Relaxed crystal structures

ZnHfN2 (Pna21), relaxed in r2SCAN:
{"group": "Pna2_1", "cell": {"a": 5.969, "b": 6.779, "c": 5.288}, "sites": [["Zn", "4a", 0.0839, 0.6248, 0], ["Hf", "4a", 0.0937, 0.1264, -0.0021], ["N", "4a", 0.08, 0.121, 0.3868], ["N", "4a", 0.0765, 0.6266, 0.3878]]}

ZnGa2GeN4 (I-42m), relaxed in r2SCAN:
{"group": "I-42m", "cell": {"a": 4.524, "c": 8.867}, "sites": [["Zn", "2a", 0, 0, 0], ["Ga", "4d", 0, 0.5, 0.25], ["Ge", "2b", 0, 0, 0.5], ["N", "8i", 0.234, 0.234, 0.3748]]}

ZnGa2GeN4 (Pmn21), relaxed in r2SCAN:
{"group": "Pmn2_1", "cell": {"a": 6.395, "b": 5.479, "c": 5.186}, "sites": [["Ga", "4b", 0.2493, 0.3318, 0], ["Zn", "2a", 0.5, 0.8359, -0.0005], ["Ge", "2a", 0, 0.8281, 0.0005], ["N", "4b", 0.235, 0.6664, 0.8757], ["N", "2a", 0, 0.1524, 0.8936], ["N", "2a", 0.5, 0.1847, 0.8599]]}

ZnSnN2 (Pna21), relaxed in r2SCANh:
{"group": "Pna2_1", "cell": {"a": 5.834, "b": 6.72, "c": 5.456}, "sites": [["Zn", "4a", 0.0825, 0.125, 0], ["Sn", "4a", 0.0879, 0.625, 0.0005], ["N", "4a", 0.0806, 0.1251, 0.3761], ["N", "4a", 0.082, 0.6248, 0.3791]]}

ZnIn2GeN4 (I-42m), relaxed in r2SCAN:
{"group": "I-42m", "cell": {"a": 4.774, "c": 9.396}, "sites": [["Zn", "2a", 0, 0, 0], ["In", "4d", 0, 0.5, 0.25], ["Ge", "2b", 0, 0, 0.5], ["N", "8i", 0.2318, 0.2318, 0.3896]]}

ZnIn2GeN4 (Pc), relaxed in r2SCAN:
{"group": "Pn", "cell": {"a": 6.704, "b": 5.826, "c": 5.457, "beta": 89.97}, "sites": [["Ge", "2a", 0.125, 0.8276, 0], ["Zn", "2a", 0.3733, 0.3269, -0.0018], ["In", "2a", 0.6238, 0.8449, -0.0028], ["In", "2a", 0.8768, 0.3374, -0.0025], ["N", "2a", 0.1167, 0.8168, 0.3411], ["N", "2a", 0.3977, 0.3156, 0.3732], ["N", "2a", 0.6324, 0.8667, 0.394], ["N", "2a", 0.8518, 0.3333, 0.394]]}
